Relaxed surfaces of Pt6Si5 (P21/m)

Miller indices refer to the conventional cell with roughly a = 6.2 Å, b = 3.5 Å, c = 15.5 Å, beta = 93.4°. A slab's termination, or an adsorbate's site, needn't be the most stable one. Unless it was free, the lattice is the bulk crystal's, which may come from another functional.

A (111) slab (48 Pt and 40 Si atoms), relaxed in r2SCAN:
88
Lattice="7.1194 0 0 0.9361 15.8364 0 0 0 25.5528" pbc="T T F"
Si 7.579 9.61 7.225
Si 3.772 11.133 7.434
Si 4.373 1.338 7.615
Pt 5.326 9.485 7.829
Pt 6.671 13.592 7.961
Pt 1.524 11.649 8.072
Pt 3.811 13.349 8.051
Si 0.802 2.303 8.165
Si 3.847 4.716 8.207
Pt 2.526 9.077 8.266
Pt 2.247 0.323 8.353
Pt 1.053 4.749 8.477
Pt 4.376 6.929 8.546
Pt 7.244 7.475 8.456
Pt 6.466 0.427 8.607
Si 1.698 14.16 8.619
Pt 5.685 3.124 8.659
Si 6.269 11.469 8.713
Si 5.252 15.059 9.014
Si 6.065 5.467 9.233
Si 2.197 6.788 9.239
Pt 2.886 2.874 9.308
Si 5.942 8.9 10.069
Si 2.028 10.43 10.195
Pt 5.144 12.9 10.486
Si 2.745 0.772 10.656
Si 6.257 1.665 10.765
Si 1.74 4.317 10.802
Pt 2.152 12.775 10.808
Pt 3.744 8.895 10.908
Pt 6.914 10.972 11.096
Pt 0.831 8.464 11.243
Pt 5.524 6.693 11.323
Pt 1.573 15.483 11.258
Pt 6.463 4.11 11.443
Pt 5.695 15.467 11.443
Pt 2.616 6.321 11.575
Si 4.287 11.063 11.71
Pt 4.19 2.372 11.821
Si 7.15 13.444 11.763
Pt 1.283 2.271 11.961
Si 3.626 14.216 11.989
Si 4.238 4.746 12.31
Si 0.41 6.207 12.427
Si 4.16 8.268 13.126
Si 7.452 9.729 13.243
Si 0.944 0.259 13.564
Pt 3.287 12.204 13.592
Pt 7.5 12.104 13.732
Si 4.539 1.031 13.79
Si 0.283 3.412 13.843
Pt 1.954 8.155 13.978
Pt 5.227 10.365 14.109
Pt 6.93 14.845 14.11
Pt 6.165 7.782 14.23
Pt 3.739 6.012 14.31
Pt 3.933 14.829 14.295
Pt 4.776 3.503 14.457
Pt 0.826 5.58 14.645
Pt 2.418 1.7 14.745
Si 2.83 10.159 14.751
Si 5.433 12.811 14.787
Si 1.825 13.704 14.897
Pt 6.546 1.575 15.067
Si 2.542 4.046 15.358
Si 5.747 5.575 15.484
Pt 1.684 11.601 16.245
Si 2.373 7.687 16.314
Si 5.624 9.009 16.319
Si 7.373 15.252 16.538
Si 5.421 3.007 16.84
Si 2.872 0.316 16.934
Pt 6.005 11.351 16.894
Pt 5.224 14.048 16.946
Pt 7.313 7.546 17.007
Pt 4.446 7.001 17.097
Pt 3.517 9.726 17.076
Pt 2.323 14.152 17.2
Pt 2.044 5.398 17.287
Si 0.723 9.76 17.345
Si 3.768 12.172 17.388
Pt 0.759 1.126 17.501
Pt 3.046 2.826 17.481
Pt 5.018 0.884 17.592
Pt 6.364 4.991 17.724
Si 7.317 13.138 17.938
Si 0.798 3.343 18.118
Si 4.11 4.865 18.328

A (113) slab (48 Pt and 40 Si atoms), relaxed in r2SCAN:
88
Lattice="7.1194 0 0 -2.6977 18.2037 0 0 0 25.1064" pbc="T T F"
Si 1.914 9.599 7.379
Pt 3.68 8.053 7.645
Pt -0.647 9.77 7.826
Pt 0.871 7.541 8.002
Si -1.42 14.733 7.982
Pt 2.505 11.695 8.317
Si 0.884 5.201 8.468
Pt -1.774 12.33 8.544
Pt 3.44 14.461 8.542
Si 4.232 10.114 8.567
Si 4.37 2.109 8.655
Pt 5.845 3.957 8.742
Si 1.895 16.157 8.744
Pt 0.642 13.927 8.821
Si 4.314 6.027 8.92
Si 0.74 2.561 9.039
Pt 2.796 3.854 8.987
Si 0.359 11.493 9.109
Pt -0.358 16.458 9.471
Pt 4.607 0.077 9.776
Si -0.223 8.542 9.801
Pt 0.405 0.261 9.876
Si 4.398 16.098 9.962
Pt -0.658 6.234 10.242
Pt 2.271 6.371 10.192
Pt 4.531 8.166 10.39
Si 4.02 13.183 10.487
Pt 3.61 10.698 10.939
Si 2.525 0.343 10.966
Si 6.152 3.851 11.109
Pt 0.694 10.224 11.142
Si 0.119 14.556 11.08
Pt 4.067 2.49 11.254
Si 2.315 8.505 11.349
Pt 1.834 12.893 11.299
Si 6.067 1.142 11.493
Pt 1.068 2.426 11.517
Pt -1.083 12.395 11.463
Si 2.624 4.486 11.583
Si 5.583 9.867 11.916
Pt 3.244 16.913 11.953
Pt -2.135 14.844 12.104
Si 5.46 6.723 12.384
Pt 0.307 16.572 12.382
Pt 0.481 4.875 12.725
Si 2.447 14.724 12.722
Pt 2.923 6.602 13.002
Pt 4.663 4.534 13.154
Si 2.324 11.58 13.19
Si -1.836 16.961 13.523
Pt 2.417 0.817 13.589
Si 4.538 2.101 13.613
Pt 1.871 9.051 13.643
Pt -1.046 8.553 13.807
Si -1.527 12.942 13.757
Pt 6.538 0.753 13.852
Si 0.669 6.891 14.026
Pt 0.094 11.222 13.964
Si 1.755 17.596 13.997
Si 0.961 2.9 14.141
Pt 4.298 10.749 14.167
Si 3.887 8.264 14.619
Pt 3.377 13.281 14.716
Pt -1.483 15.076 14.914
Pt 1.445 15.212 14.864
Si 3.509 5.349 15.144
Pt 3.08 2.981 15.23
Pt 5.998 3.166 15.331
Si 1.011 12.905 15.305
Pt 1.146 4.988 15.635
Si 0.429 9.953 15.997
Si 2.746 0.681 16.067
Pt -2.008 17.593 16.119
Si 3.593 15.42 16.187
Pt 0.146 7.52 16.285
Si 6.012 5.289 16.362
Pt 2.062 17.49 16.364
Si 6.235 1.134 16.452
Si 3.675 11.332 16.54
Pt 4.467 6.986 16.564
Pt 2.562 9.117 16.562
Si -0.096 16.245 16.639
Pt 5.402 9.752 16.789
Si 2.208 6.714 17.125
Pt -0.083 13.905 17.104
Pt 1.435 11.677 17.281
Pt 4.227 13.394 17.461
Si -1.126 11.848 17.728

A (11-3) slab (48 Pt and 40 Si atoms), relaxed in r2SCAN:
88
Lattice="7.1194 0 0 1.0844 17.7343 0 0 0 24.8096" pbc="T T F"
Pt 2.647 2.659 7.808
Si 6.619 7.985 7.83
Si 5.872 12.391 7.835
Pt 5.999 14.725 7.77
Si 3.819 15.549 7.921
Si 2.853 5.093 8.046
Pt 7.122 10.331 8.004
Pt 4.337 10.493 8.247
Si 0.449 1.872 8.283
Pt 0.649 5.991 8.333
Si 6.468 4.026 8.394
Pt 3.078 17.696 8.393
Pt 4.891 6.353 8.478
Pt 3.657 13.276 8.467
Pt 7.364 17.664 8.608
Si 4.205 1.102 8.682
Si 2.158 10.933 8.791
Si 3.706 8.308 8.993
Pt 7.9 12.982 9.035
Pt 1.373 8.505 9.502
Si 7.452 15.416 9.49
Pt 4.376 3.809 9.615
Si 5.852 9.8 9.928
Pt 5.141 16.582 9.902
Pt 1.321 3.899 10.005
Si 4.237 14.326 10.503
Si 2.765 16.922 10.584
Si 1.115 6.366 10.687
Pt 5.538 12.134 10.663
Pt 0.552 1.343 10.913
Pt 6.093 7.616 10.905
Pt 2.698 11.93 10.927
Si 4.61 5.748 10.985
Pt 4.757 1.445 11.066
Si 6.286 3.423 11.052
Pt 1.985 14.756 11.123
Pt 3.183 7.778 11.412
Si 2.705 2.617 11.505
Si 1.924 9.816 11.535
Si 7.642 12.501 11.615
Pt 6.26 14.752 11.702
Pt 6.696 10.134 12.199
Pt 2.577 5.165 12.284
Si 5.927 17.097 12.25
Pt 6.582 5.376 12.526
Pt 2.463 0.407 12.611
Si 4.316 11.178 12.559
Pt 3.984 13.523 13.107
Si 2.601 15.774 13.195
Si 0.115 0.725 13.274
Si 6.454 7.924 13.304
Pt 5.976 2.762 13.398
Pt 4.401 9.096 13.743
Pt 1.139 13.519 13.687
Si 4.549 4.793 13.825
Si 2.873 7.118 13.758
Pt 3.066 2.925 13.904
Pt 1.487 9.197 13.897
Pt 7.545 16.345 13.882
Si 0.925 4.175 14.123
Pt 4.705 16.141 14.147
Si 7.479 11.354 14.226
Si 6.006 13.95 14.307
Pt 0.718 6.642 14.804
Si 3.307 0.741 14.882
Pt 5.103 11.693 14.908
Pt 4.783 6.731 15.194
Pt 0.667 2.036 15.308
Si 2.791 12.859 15.319
Si 5.452 2.233 15.817
Pt 2.343 15.293 15.775
Si 8.085 17.343 16.019
Si 4.954 9.439 16.127
Pt 2.879 10.612 16.202
Pt 4.268 4.188 16.331
Pt 6.586 15 16.343
Si 2.69 6.515 16.416
Pt 7.166 10.579 16.417
Pt 1.391 4.55 16.477
Si 1.591 8.668 16.526
Pt 4.822 0.048 16.563
Pt 2.037 0.21 16.806
Si 6.306 5.448 16.763
Si 6.424 12.726 16.889
Si 2.54 2.556 16.979
Pt 6.512 7.882 17.002
Pt 4.244 13.55 17.04
Si 4.371 15.884 16.974

A (001) slab (12 Pt and 10 Si atoms), relaxed in r2SCAN:
22
Lattice="3.5225 0 0 0 6.187 0 0 0 28.051" pbc="T T F"
Pt 2.642 1.587 7.33
Si 2.642 5.413 7.398
Pt 0.881 3.865 7.451
Si 0.881 1.845 8.828
Si 0.881 4.656 9.665
Pt 2.642 0.206 9.76
Pt 0.881 1.911 11.241
Pt 2.642 4.201 11.341
Si 2.642 0.454 12.205
Si 0.881 3.55 13.021
Pt 0.881 1.223 13.991
Pt 2.642 4.964 14.06
Si 2.642 2.637 15.03
Si 0.881 5.733 15.846
Pt 0.881 1.986 16.71
Pt 2.642 4.276 16.81
Pt 0.881 5.981 18.291
Si 2.642 1.531 18.386
Si 2.642 4.342 19.223
Pt 2.642 2.322 20.6
Si 0.881 0.774 20.653
Pt 0.881 4.6 20.721

A (110) slab (48 Pt and 40 Si atoms), relaxed in r2SCAN:
88
Lattice="7.1194 0 0 -0.8066 15.4469 0 0 0 26.0582" pbc="T T F"
Pt 0.005 7.051 7.437
Si 4.333 0.925 7.549
Si 3.791 4.391 7.529
Pt 1.096 4.417 7.723
Pt 4.364 6.621 7.68
Si 0.798 1.968 7.907
Pt 5.657 2.854 8.214
Si 2.128 6.69 8.217
Si 5.903 8.871 8.315
Si 6.091 5.211 8.436
Pt 2.229 0.063 8.487
Si 2.063 10.439 8.548
Pt 4.908 12.899 8.605
Pt 6.448 0.212 8.714
Pt 2.05 12.713 8.735
Pt 2.881 2.748 8.98
Pt -0.242 11 8.989
Pt 3.65 8.861 9.106
Si -0.069 13.596 9.143
Si 3.5 14.566 9.345
Pt 0.776 8.568 9.72
Si 4.541 10.956 9.768
Si 1.692 4.457 10.102
Pt 5.45 6.942 10.348
Si 6.241 1.83 10.595
Pt 2.559 6.545 10.597
Si 2.747 0.932 10.666
Pt 6.423 4.369 10.752
Pt 3.402 12.71 11.203
Si 0.361 6.571 11.426
Si 0.22 10.231 11.355
Pt 4.184 2.725 11.529
Si 4.147 8.774 11.509
Pt -0.166 15.386 11.46
Pt 1.265 2.657 11.632
Si 4.208 5.14 11.561
Pt 0.411 12.643 11.555
Pt 3.952 15.41 11.656
Pt 5.174 10.934 12.191
Pt 1.943 8.878 12.359
Si 5.401 13.494 12.352
Si 1.888 14.292 12.447
Si 2.417 11.184 12.7
Pt 6.172 8.433 12.763
Pt 3.775 6.832 13.296
Si 0.411 4.081 13.359
Si 0.939 0.973 13.611
Si 4.545 1.771 13.706
Pt 0.884 6.387 13.699
Pt 4.773 4.331 13.867
Pt 1.563 12.608 14.427
Pt 5.188 15.302 14.402
Pt 2.416 2.621 14.503
Si 5.8 6.49 14.549
Si 5.738 10.125 14.498
Pt 5.763 12.54 14.529
Si 2.467 8.694 14.632
Pt 2.187 15.326 14.598
Si 2.607 5.034 14.703
Pt 6.545 2.555 14.855
Pt 3.524 10.896 15.306
Si 0.081 14.333 15.392
Pt 0.268 8.72 15.461
Si 3.705 13.435 15.463
Pt 4.496 8.323 15.71
Si 1.135 10.808 15.956
Si 5.406 4.309 16.29
Pt 2.051 6.696 16.338
Si 6.447 0.699 16.713
Si 2.896 1.669 16.915
Pt 6.296 6.404 16.952
Pt 3.07 4.265 17.069
Pt -0.054 12.517 17.078
Pt 0.777 2.552 17.324
Pt 3.498 15.053 17.344
Pt 5.038 2.366 17.453
Si 0.764 4.826 17.51
Si 3.856 10.054 17.623
Pt 0.598 15.202 17.571
Si 4.044 6.394 17.743
Si 0.699 8.575 17.841
Pt 4.29 12.411 17.844
Si 2.03 13.297 18.151
Pt 1.731 10.848 18.335
Pt 5.583 8.644 18.379
Si 6.156 10.874 18.529
Si 5.613 14.34 18.509
Pt 2.822 8.214 18.621

A (100) slab (48 Pt and 40 Si atoms), relaxed in r2SCAN:
88
Lattice="7.0449 0 0 0 15.468 0 0 0 26.2199" pbc="T T F"
Pt 4.415 6.094 7.129
Pt 0.909 6.369 7.148
Si 4.421 1.217 7.578
Si 0.893 0.433 7.751
Si 4.423 3.899 7.853
Pt 2.358 2.394 7.976
Pt 6.496 2.408 7.971
Si 0.91 4.289 8.045
Si 6.139 6.648 8.511
Si 2.71 6.718 8.504
Si 2.615 10.071 8.462
Si 6.173 10.218 8.516
Pt 2.599 12.511 8.486
Pt 6.233 12.562 8.457
Pt 0.793 8.61 8.932
Pt 4.451 8.552 8.904
Pt 2.86 15.286 8.948
Pt 5.962 15.315 8.946
Si 4.418 13.51 9.636
Si 0.89 13.672 9.623
Pt 2.734 4.374 9.869
Pt 6.095 4.381 9.869
Pt 4.357 11.003 10.085
Pt 0.996 11.017 10.194
Si 2.668 1.887 10.376
Si 6.164 1.897 10.38
Pt 2.609 7.009 10.828
Pt 6.196 7.001 10.849
Pt 0.903 0.11 11.25
Si 0.878 8.896 11.347
Si 4.414 8.891 11.311
Pt 4.397 0.15 11.354
Si 0.895 5.27 11.351
Si 4.407 5.361 11.356
Pt 0.902 2.873 11.672
Pt 4.41 2.926 11.778
Si 6.165 11.131 11.841
Pt 4.517 12.914 12.023
Pt 0.727 12.934 12.057
Si 2.629 11.376 12.175
Si 2.641 14.544 12.643
Si 6.161 14.649 12.713
Pt 2.664 9.083 12.89
Pt 6.151 9.066 12.937
Pt 0.9 6.754 13.229
Pt 4.388 6.738 13.276
Si 0.891 1.172 13.453
Si 4.411 1.277 13.523
Si 4.423 4.445 13.991
Pt 2.534 2.907 14.143
Pt 6.325 2.887 14.109
Si 0.886 4.689 14.325
Pt 2.642 12.895 14.388
Pt 6.15 12.948 14.494
Pt 2.655 0.202 14.812
Si 6.173 6.925 14.819
Si 2.645 10.46 14.81
Si 6.157 10.551 14.815
Pt 6.148 0.243 14.916
Si 2.637 6.93 14.855
Pt 0.856 8.819 15.317
Pt 4.443 8.811 15.338
Si 0.888 13.923 15.786
Si 4.384 13.934 15.79
Pt 6.056 4.804 15.972
Pt 2.694 4.818 16.081
Pt 0.956 11.44 16.297
Pt 4.318 11.446 16.297
Si 6.161 2.148 16.543
Si 2.634 2.31 16.53
Pt 1.089 0.505 17.22
Pt 4.192 0.534 17.218
Pt 6.259 7.21 17.234
Pt 2.601 7.268 17.262
Pt 0.819 3.258 17.709
Pt 4.453 3.309 17.68
Si 0.879 5.603 17.65
Si 4.436 5.75 17.704
Si 4.342 9.103 17.662
Si 0.913 9.173 17.655
Si 6.141 11.532 18.121
Pt 0.556 13.412 18.195
Pt 4.694 13.426 18.19
Si 2.629 11.922 18.313
Si 6.158 15.387 18.415
Si 2.63 14.603 18.588
Pt 6.142 9.451 19.018
Pt 2.637 9.727 19.037

A (11-4) slab (60 Pt and 50 Si atoms), relaxed in r2SCAN with the first 44 atoms held:
110
Lattice="7.1194 0 0 -0.6584 19.4239 0 0 0 26.5301" pbc="T T F"
Pt 4.263 4.531 10.965
Pt 2.089 15.796 11.008
Pt 1.262 4.756 11.194
Pt 2.778 12.915 11.151
Pt 6.313 15.72 11.541
Si 1.067 7.372 11.607
Pt 6.052 8.581 11.704
Si 0.563 13.422 11.727
Si 5.797 18.156 11.862
Pt 3.148 8.753 12.043
Pt 3.597 19.282 11.977
Si 4.615 6.688 12.12
Si 2.055 10.902 12.17
Si 1.727 0.242 12.422
Pt 0.634 2.391 12.549
Si 6.287 4.456 12.472
Pt 6.647 11.286 12.615
Si 4.446 12.412 12.73
Pt 4.85 2.563 12.888
Si 2.561 17.146 12.865
Si 2.715 3.771 12.985
Pt 3.93 14.848 13.051
Pt 2.52 6.388 13.398
Pt 0.346 17.653 13.441
Pt 6.639 6.613 13.627
Pt 1.035 14.772 13.584
Si 6.444 9.23 14.04
Pt 4.57 17.577 13.975
Pt 4.309 10.438 14.138
Si 5.939 15.279 14.16
Si 4.713 0.589 14.296
Pt 2.512 1.715 14.41
Pt 1.405 10.61 14.476
Si 2.872 8.545 14.553
Si 0.312 12.759 14.603
Si -0.016 2.099 14.856
Si 4.544 6.313 14.905
Pt 6.011 4.248 14.982
Pt 4.904 13.143 15.049
Si 2.703 14.269 15.163
Pt 3.107 4.42 15.321
Si 0.818 19.003 15.299
Si 0.972 5.629 15.419
Pt 2.188 16.705 15.484
Pt 6.165 15.368 7.627
Si 2.45 0.989 7.676
Si 3.989 16.198 7.667
Si 5.141 8.631 7.782
Si 0.635 8.711 7.839
Pt 2.851 7.723 7.88
Pt 3.28 18.488 7.909
Si 6.091 13.059 7.985
Pt 0.398 18.5 8.107
Si 6.083 0.184 8.201
Pt 0.344 11.12 8.302
Pt 3.851 13.918 8.454
Pt 4.627 10.946 8.588
Pt 5.887 2.685 8.836
Pt 2.892 3.064 8.882
Si 2.829 5.517 9.042
Si 2.448 11.86 8.996
Pt 0.954 13.852 9.147
Pt 0.685 6.735 9.3
Si 0.474 16.328 9.25
Si 6.31 4.922 9.539
Pt 5.311 17.427 9.535
Pt 4.888 6.963 9.607
Si 3.563 9.129 9.697
Si 0.851 2.671 9.942
Si 2.88 17.821 10.105
Pt 2.411 0.557 10.158
Pt 1.23 9.436 10.271
Si 6.184 10.578 10.307
Si 4.314 15.239 10.372
Pt 6.648 0.661 10.554
Si 4.405 1.955 10.56
Pt 5.653 12.999 10.656
Pt 0.794 8.249 15.834
Pt 6.426 0.136 15.909
Pt 4.881 8.397 16.018
Pt 6.357 16.608 16.102
Pt 2.886 19.34 16.276
Pt 2.512 12.295 16.414
Si 4.765 11.03 16.451
Si 3.152 2.315 16.643
Pt 0.821 3.599 16.801
Pt -0.362 12.382 16.809
Si 4.148 17.053 16.927
Si 1.227 10.307 17.107
Si 5.61 14.577 17.096
Si 5.697 4.068 17.406
Pt 4.424 6.045 17.476
Si 2.918 8.123 17.54
Pt 3.13 14.952 17.471
Pt 1.51 6.252 17.673
Si 0.954 16.172 17.793
Si 6.436 7.394 17.903
Pt 0.516 18.538 17.918
Si 6.817 1.391 17.966
Pt 6.288 9.845 18.073
Pt 3.307 10.353 18.219
Si 2.843 4.267 18.315
Pt 4.67 18.843 18.357
Pt 4.656 2.298 18.465
Pt 1.904 1.893 18.643
Si 2.901 12.834 18.785
Pt 0.833 13.932 18.813
Si 2.491 19.321 18.919
Pt 5.087 13.561 19.143
Si 6.693 11.885 19.304

A (21-2) slab (60 Pt and 50 Si atoms), relaxed in r2SCAN:
110
Lattice="9.376 0 0 3.4701 15.9377 0 0 0 25.5163" pbc="T T F"
Si 2.062 1.584 7.402
Si 3.459 5.859 7.387
Pt 9.695 3.211 7.64
Pt 5.696 5.068 7.671
Si 8.279 5.128 7.652
Si 6.575 7.316 7.847
Pt 9.414 0.314 7.859
Pt 3.342 3.479 7.936
Pt 8.927 7.335 7.907
Si 5.534 2.594 8.292
Pt 2.372 7.757 8.349
Pt 4.995 9.193 8.285
Si 10.166 9.696 8.398
Pt 7.789 9.816 8.536
Si 11.29 14.541 8.562
Si 8.451 12.071 8.728
Pt 10.862 12.178 8.796
Pt 4.096 13.559 8.791
Si 3.901 11.227 8.892
Pt 3.888 0.921 9.09
Pt 6.95 13.985 9.24
Si 5.237 15.678 9.323
Pt 7.358 3.717 9.445
Si 9.05 1.951 9.495
Si 10.213 6.311 9.614
Pt 6.798 0.944 9.749
Pt 3.202 5.533 9.927
Si 5.791 5.477 10.086
Si 3.974 7.916 10.078
Pt 6.37 7.735 10.214
Si 3.057 3.035 10.347
Pt 10.186 3.98 10.289
Pt 2.263 9.911 10.297
Si 8.507 15.225 10.591
Pt 9.23 8.295 10.704
Si 5.547 12.741 10.667
Pt 5.209 10.421 10.825
Si 7.579 10.386 10.791
Pt 10.744 14.326 10.904
Pt 1.305 1.374 11.236
Pt 8.374 12.704 11.164
Si 10.678 11.926 11.275
Pt 4.183 14.613 11.515
Si 8.382 0.443 11.607
Si 6.457 2.535 11.602
Pt 4.659 4.27 11.846
Pt 4.216 1.533 12.026
Si 7.652 6.849 11.952
Pt 9.971 6.126 12.245
Si 3.165 6.158 12.329
Pt 3.814 8.412 12.402
Si 10.816 8.472 12.422
Pt 7.562 4.48 12.497
Si 9.838 3.613 12.632
Pt 9.079 10.47 12.644
Pt 6.639 8.925 12.872
Si 5.88 15.782 12.884
Pt 8.155 14.916 13.02
Si 4.902 10.923 13.095
Pt 2.528 10.983 13.114
Si 3.177 13.237 13.187
Pt 5.747 13.269 13.272
Pt 8.031 1.925 13.49
Si 8.066 12.547 13.565
Pt 11.059 15.125 13.67
Si 5.791 0.922 13.914
Si 3.866 3.015 13.909
Pt 2.159 4.782 14.001
Si 5.04 7.469 14.241
Pt 1.567 2.084 14.28
Pt 7.344 6.691 14.353
Pt 4.974 5.07 14.612
Si 8.139 9.01 14.725
Pt 10.509 8.974 14.692
Si 10.171 6.655 14.85
Pt 6.488 11.1 14.812
Si 7.211 4.17 14.926
Si 9.191 0.422 15.17
Pt 4.079 9.485 15.22
Pt 5.532 15.416 15.227
Pt 9.348 11.66 15.302
Si 11.744 11.48 15.439
Si 9.927 13.919 15.43
Pt 3.14 13.862 15.59
Pt 5.45 2.514 15.767
Si 5.505 13.084 15.903
Si 3.198 1.507 16.021
Pt 8.36 15.679 16.072
Si 1.105 3.717 16.193
Pt 8.768 5.41 16.276
Pt 8.359 2.536 16.426
Si 2.441 8.168 16.624
Pt 2.246 5.836 16.725
Pt 4.856 7.217 16.72
Si 7.267 7.324 16.788
Si 4.428 4.855 16.955
Pt 7.929 9.58 16.98
Si 5.552 9.699 17.118
Si 6.714 0.864 17.224
Pt 10.723 10.202 17.232
Pt 3.97 11.638 17.168
Pt 6.791 12.06 17.61
Pt 12.376 15.916 17.58
Pt 2.834 3.144 17.657
Si 9.143 12.08 17.669
Pt 10.022 14.327 17.845
Pt 2.553 0.246 17.876
Si 7.439 14.268 17.864
Si 0.81 1.874 18.115
Si 12.259 13.536 18.13

A (211) slab (60 Pt and 50 Si atoms), relaxed in r2SCAN:
110
Lattice="9.376 0 0 2.0342 15.733 0 0 0 26.1761" pbc="T T F"
Pt 8.754 9.649 7.229
Si 1.677 9.387 7.315
Pt 10.35 13.632 7.668
Si 1.428 2.154 8.233
Si 9.527 11.577 8.172
Si 8.99 15.43 8.236
Si 4.995 10.674 8.333
Pt 2.648 11.433 8.295
Pt 9.262 0.387 8.491
Pt 8.642 3.101 8.465
Pt 10.261 7.36 8.48
Pt 1.641 4.616 8.74
Si 8.805 5.44 8.682
Pt 3.427 8.832 8.828
Si 2.984 13.915 8.836
Pt 2.701 0.016 8.987
Si 5.05 0.913 8.997
Pt 5.156 12.911 8.972
Si 4.772 4.372 9.244
Pt 6.354 9.104 9.359
Si 8.697 9.048 9.456
Pt 8.161 13.157 9.456
Si 2.749 6.531 9.633
Pt 3.298 2.633 9.729
Pt 5.05 6.59 9.727
Si 8.305 1.7 10.349
Si 6.825 11.323 10.258
Si 6.36 14.506 10.296
Pt 6.078 2.678 10.388
Pt 7.89 6.872 10.356
Si 2.462 10.305 10.522
Pt 9.467 11.056 10.657
Pt 8.585 15.636 10.766
Pt 8.475 4.258 11.042
Pt 2.565 12.672 11.034
Si 1.812 3.998 11.133
Si 2.33 0.741 11.248
Si 6.249 5.119 11.158
Pt 10.261 8.471 11.203
Si 9.71 13.508 11.349
Pt 2.138 15.419 11.292
Si 6.084 8.504 11.623
Pt 3.729 8.621 11.705
Pt 5.387 12.539 11.859
Pt 2.347 6.153 11.99
Pt 0.52 2.268 12.208
Si 9.381 6.249 12.152
Si 5.761 1.382 12.593
Si 3.731 14.151 12.587
Pt 5.996 15.169 12.59
Si 4.384 10.599 12.73
Pt 3.465 2.198 12.779
Pt 5.174 6.433 12.911
Si 9.295 9.831 12.9
Pt 6.955 10.581 12.876
Pt 5.892 3.812 13.3
Si 3.551 4.562 13.276
Pt 7.672 7.96 13.265
Si 8.462 3.794 13.446
Pt 9.381 12.196 13.398
Si 9.115 0.243 13.59
Si 7.085 13.012 13.583
Pt 8.885 14.958 13.586
Si 3.465 8.144 14.024
Pt 2.95 12.125 13.968
Pt 1.123 8.24 14.186
Pt 7.459 1.855 14.317
Pt 9.117 5.773 14.471
Si 6.762 5.89 14.553
Si 3.136 0.886 14.827
Si 10.517 13.653 14.928
Pt 3.366 14.708 14.884
Pt 2.585 5.923 14.973
Si 6.597 9.275 15.018
Si 1.659 10.395 15.044
Pt 0.905 1.722 15.142
Pt 4.371 10.136 15.134
Pt 6.296 14.491 15.41
Pt 3.379 3.338 15.519
Si 1.008 4.088 15.654
Pt 4.956 7.522 15.82
Pt 6.768 11.716 15.788
Si 4.541 12.694 15.827
Si 6.022 3.07 15.918
Si 8.52 15.621 15.88
Pt 7.796 7.803 16.449
Pt 9.548 11.761 16.447
Si 10.097 7.863 16.543
Pt 4.685 1.237 16.721
Si 4.149 5.346 16.721
Pt 6.492 5.289 16.817
Si 8.074 10.021 16.933
Pt 7.69 1.482 17.204
Si 7.796 13.481 17.179
Pt 10.145 14.377 17.189
Si 0.486 0.479 17.34
Pt 9.42 5.562 17.348
Pt 1.83 9.778 17.436
Si 4.041 8.954 17.494
Pt 2.585 7.034 17.696
Pt 4.204 11.293 17.711
Pt 3.584 14.007 17.685
Si 7.851 3.719 17.843
Pt 0.822 2.961 17.881
Si 2.042 12.24 17.943
Si 5.891 14.697 17.94
Si 3.319 2.817 18.004
Pt 2.496 0.762 18.508
Pt 4.092 4.745 18.947
Si 1.793 5.007 18.861
